Relaxed structures: P21/m TaSe3(10-1) on F-43m CdSe(110)

3 cells of TaSe3(10-1) on 5 of CdSe(110), with [010] along [1-11]; the film is strained by +2.2% and +0.4% in the plane and −0.8% along its normal. The learned potential PET-MAD placed the film on the substrate, for up to three pairs of terminations. DFT then relaxed up to 6 Å on each side of the interface, with the rest of the substrate held and the rest of the film rigid, and the same atoms of each slab alone.

The interface (55 Cd, 127 Se and 24 Ta atoms), relaxed in r2SCAN+rVV10:
206
Lattice="-8.6421 6.1109 0 -4.3211 -12.2218 0 0 0 53.76" pbc="T T F"
Se -6.476 -10.529 7.211
Se -10.797 -4.418 7.211
Se -6.476 -4.418 7.211
Se -2.155 -4.418 7.211
Se -6.476 1.693 7.211
Cd -4.316 -11.743 7.943
Cd -8.637 -5.632 7.943
Cd -4.316 -5.632 7.943
Cd -8.637 0.479 7.943
Cd -4.316 0.479 7.943
Cd -6.477 -9.151 9.436
Cd -10.798 -3.04 9.436
Cd -6.477 -3.04 9.436
Cd -2.156 -3.04 9.436
Cd -6.477 3.071 9.436
Se -8.639 -7.624 9.605
Se -4.318 -7.624 9.605
Se -8.639 -1.513 9.605
Se -4.318 -1.513 9.605
Se -8.639 4.597 9.605
Se -6.477 -10.648 11.673
Se -10.798 -4.537 11.673
Se -6.477 -4.537 11.673
Se -2.156 -4.537 11.673
Se -6.477 1.574 11.673
Cd -4.316 -12.181 11.762
Cd -8.637 -6.07 11.762
Cd -4.316 -6.07 11.762
Cd -8.637 0.041 11.762
Cd -4.316 0.041 11.762
Cd -6.482 -9.166 13.868
Se -8.642 -7.639 13.868
Se -4.321 -7.639 13.868
Cd -10.803 -3.055 13.868
Cd -6.482 -3.055 13.868
Cd -2.16 -3.056 13.868
Se -8.642 -1.528 13.868
Se -4.321 -1.528 13.868
Cd -6.482 3.056 13.868
Se -8.642 4.583 13.868
Cd -8.642 -6.111 16.028
Cd -4.321 -6.111 16.028
Se -10.803 -4.583 16.028
Se -6.482 -4.583 16.028
Se -2.16 -4.583 16.028
Cd -8.642 0 16.028
Cd -4.321 0 16.028
Cd 0 0 16.028
Se -6.482 1.528 16.028
Se -2.16 1.528 16.028
Cd -6.482 -9.166 18.189
Se -8.642 -7.639 18.189
Se -4.321 -7.639 18.189
Cd -10.803 -3.055 18.189
Cd -6.482 -3.055 18.189
Cd -2.16 -3.056 18.189
Se -8.642 -1.528 18.189
Se -4.321 -1.528 18.189
Cd -6.482 3.056 18.189
Se -8.642 4.583 18.189
Cd -8.642 -6.111 20.349
Cd -4.321 -6.111 20.349
Se -10.803 -4.583 20.349
Se -6.482 -4.583 20.349
Se -2.16 -4.583 20.349
Cd -8.642 0 20.349
Cd -4.321 0 20.349
Cd 0 0 20.349
Se -6.482 1.528 20.349
Se -2.16 1.528 20.349
Cd -6.482 -9.166 22.51
Se -8.642 -7.639 22.51
Se -4.321 -7.639 22.51
Cd -10.803 -3.055 22.51
Cd -6.482 -3.055 22.51
Cd -2.16 -3.056 22.51
Se -8.642 -1.528 22.51
Se -4.321 -1.528 22.51
Cd -6.482 3.056 22.51
Se -8.642 4.583 22.51
Cd -4.328 -12.215 24.636
Cd -4.347 -6.07 24.627
Se -10.798 -4.588 24.64
Cd -4.292 0.037 24.625
Cd -8.62 0.078 24.605
Se -6.458 -10.65 24.711
Cd -8.648 -6.141 24.674
Se -6.519 -4.561 24.677
Se -2.177 -4.553 24.702
Se -6.444 1.58 24.718
Cd -10.795 -2.919 26.703
Se -8.627 4.468 26.726
Se -8.625 -7.671 26.848
Se -4.368 -7.596 26.801
Cd -6.503 -3.017 26.844
Se -4.305 -1.541 26.761
Se -8.622 -1.426 26.791
Cd -6.476 -9.213 26.982
Cd -2.178 -3.123 26.976
Cd -6.444 2.982 27.018
Cd -4.299 -11.854 28.337
Cd -8.58 -5.675 28.523
Cd -4.371 0.362 28.518
Cd -4.294 -5.677 28.552
Cd -8.628 0.453 28.603
Se -10.803 -4.4 28.826
Se -6.463 -10.704 29.137
Se -6.443 -4.348 29.089
Se -2.154 -4.424 29.259
Se -6.452 1.662 29.296
Se -3.934 -10.24 31.631
Se -6.801 -8.164 31.561
Se -9.683 -6.175 31.593
Se -5.32 -6.103 32.014
Se -8.222 -4.052 32.045
Se -11.102 -2.056 31.993
Se -3.803 -3.946 32.702
Se -6.695 -1.925 32.694
Se -9.567 0.117 32.692
Ta -4.808 -8.414 33.236
Ta -7.676 -6.365 33.238
Ta -10.567 -4.342 33.255
Se -6.401 -10.661 33.632
Se -9.271 -8.627 33.634
Se -12.158 -6.59 33.638
Se -2.24 -1.736 33.72
Se -5.13 0.289 33.706
Se -8.004 2.333 33.715
Ta -1.856 -4.253 34.455
Ta -4.736 -2.222 34.461
Ta -7.625 -0.18 34.456
Se -3.505 -6.591 34.831
Se -6.383 -4.549 34.835
Se -9.273 -2.514 34.835
Se -3.639 -9.811 35.166
Se -6.518 -7.777 35.157
Se -9.393 -5.751 35.163
Ta -0.984 0.056 35.541
Ta -3.865 2.091 35.54
Ta -6.74 4.128 35.54
Se -3.485 -0.434 36.282
Se -6.364 1.603 36.28
Se -9.241 3.641 36.28
Se -3.641 -3.73 36.359
Se -6.528 -1.692 36.354
Se -9.407 0.345 36.354
Ta -5.216 -5.955 36.739
Ta -8.097 -3.918 36.739
Ta -10.978 -1.881 36.739
Se -6.227 -10.406 37.274
Se -9.107 -8.369 37.274
Se -11.988 -6.332 37.274
Se -4.67 -8.211 38.011
Se -7.55 -6.174 38.011
Se -10.431 -4.137 38.011
Se -3.24 -6.254 38.459
Se -6.121 -4.217 38.459
Se -9.002 -2.18 38.459
Se -2.849 -2.54 39.633
Se -5.73 -0.503 39.633
Se -8.61 1.534 39.633
Se -1.425 -0.59 40.083
Se -4.306 1.447 40.083
Se -7.186 3.484 40.083
Se -4.185 -10.602 40.822
Se -7.066 -8.565 40.822
Se -9.946 -6.528 40.822
Ta -3.76 -0.809 41.358
Ta -6.641 1.228 41.358
Ta -9.522 3.265 41.358
Se -2.453 -5.07 41.745
Se -5.333 -3.033 41.745
Se -8.214 -0.996 41.745
Se -5.49 -6.322 41.809
Se -8.37 -4.285 41.809
Se -11.251 -2.248 41.809
Ta -5.114 -8.848 42.544
Ta -7.995 -6.811 42.544
Ta -10.876 -4.773 42.544
Se -2.459 1.018 42.926
Se -5.34 3.055 42.926
Se -8.221 5.092 42.926
Se -2.592 -2.216 43.266
Se -5.473 -0.179 43.266
Se -8.353 1.858 43.266
Ta -4.255 -4.565 43.639
Ta -7.136 -2.528 43.639
Ta -10.016 -0.491 43.639
Se -4.027 -10.373 44.447
Se -6.908 -8.336 44.447
Se -3.875 -7.091 44.361
Se -9.789 -6.299 44.447
Se -6.756 -5.054 44.361
Se -9.637 -3.017 44.361
Ta -1.294 -0.389 44.834
Ta -4.175 1.648 44.834
Ta -7.055 3.685 44.834
Se -2.308 -4.864 45.369
Se -5.188 -2.828 45.369
Se -8.069 -0.791 45.369
Se -3.624 -0.627 46.116
Se -6.504 1.41 46.116
Se -9.385 3.447 46.116
Se -2.205 1.376 46.554
Se -5.086 3.413 46.554
Se -7.967 5.45 46.554

The strained slab of P21/m TaSe3(10-1) alone (72 Se and 24 Ta atoms), relaxed in r2SCAN+rVV10:
96
Lattice="-8.6421 6.1109 0 -4.3211 -12.2218 0 0 0 28.8" pbc="T T F"
Se -3.922 -10.23 6.921
Se -6.803 -8.193 6.921
Se -9.684 -6.156 6.921
Se -5.34 -6.127 7.355
Se -8.221 -4.09 7.355
Se -11.101 -2.053 7.355
Se -3.813 -3.972 8.07
Se -6.694 -1.935 8.07
Se -9.574 0.102 8.071
Ta -4.809 -8.428 8.584
Ta -7.689 -6.391 8.584
Ta -10.57 -4.354 8.584
Se -6.401 -10.676 8.985
Se -9.282 -8.639 8.985
Se -12.163 -6.602 8.985
Se -2.248 -1.754 9.09
Se -5.129 0.283 9.09
Se -8.01 2.32 9.09
Ta -1.864 -4.27 9.822
Ta -4.745 -2.233 9.822
Ta -7.626 -0.196 9.822
Se -3.514 -6.607 10.187
Se -6.395 -4.57 10.187
Se -9.275 -2.533 10.187
Se -3.64 -9.831 10.507
Se -6.521 -7.794 10.507
Se -9.402 -5.757 10.507
Ta -0.986 0.042 10.894
Ta -3.867 2.079 10.894
Ta -6.748 4.116 10.894
Se -3.485 -0.443 11.643
Se -6.365 1.594 11.643
Se -9.246 3.631 11.643
Se -3.652 -3.747 11.718
Se -6.533 -1.71 11.718
Se -9.414 0.327 11.718
Ta -5.222 -5.971 12.093
Ta -8.103 -3.934 12.093
Ta -10.984 -1.897 12.093
Se -6.232 -10.421 12.627
Se -9.113 -8.384 12.627
Se -11.994 -6.347 12.627
Se -4.675 -8.226 13.364
Se -7.556 -6.189 13.364
Se -10.437 -4.152 13.364
Se -3.246 -6.269 13.812
Se -6.127 -4.232 13.812
Se -9.008 -2.195 13.812
Se -2.854 -2.555 14.986
Se -5.735 -0.518 14.986
Se -8.616 1.519 14.986
Se -1.431 -0.605 15.437
Se -4.311 1.432 15.437
Se -7.192 3.469 15.437
Se -4.191 -10.617 16.176
Se -7.071 -8.58 16.176
Se -9.952 -6.543 16.176
Ta -3.766 -0.824 16.712
Ta -6.647 1.213 16.712
Ta -9.527 3.25 16.712
Se -2.458 -5.085 17.099
Se -5.339 -3.048 17.099
Se -8.22 -1.011 17.099
Se -5.495 -6.338 17.163
Se -8.376 -4.301 17.163
Se -11.257 -2.264 17.163
Ta -5.12 -8.863 17.897
Ta -8.001 -6.826 17.897
Ta -10.881 -4.789 17.897
Se -2.465 1.003 18.28
Se -5.346 3.04 18.28
Se -8.226 5.077 18.28
Se -2.598 -2.231 18.619
Se -5.478 -0.194 18.619
Se -8.359 1.843 18.619
Ta -4.261 -4.58 18.992
Ta -7.141 -2.543 18.992
Ta -10.022 -0.506 18.992
Se -3.881 -7.106 19.715
Se -6.762 -5.069 19.715
Se -9.642 -3.032 19.715
Se -4.033 -10.388 19.8
Se -6.913 -8.351 19.8
Se -9.794 -6.314 19.8
Ta -1.3 -0.404 20.188
Ta -4.18 1.633 20.188
Ta -7.061 3.67 20.188
Se -2.313 -4.88 20.722
Se -5.194 -2.843 20.722
Se -8.075 -0.806 20.722
Se -3.629 -0.642 21.469
Se -6.51 1.395 21.469
Se -9.391 3.432 21.469
Se -2.211 1.361 21.908
Se -5.092 3.398 21.908
Se -7.972 5.435 21.908
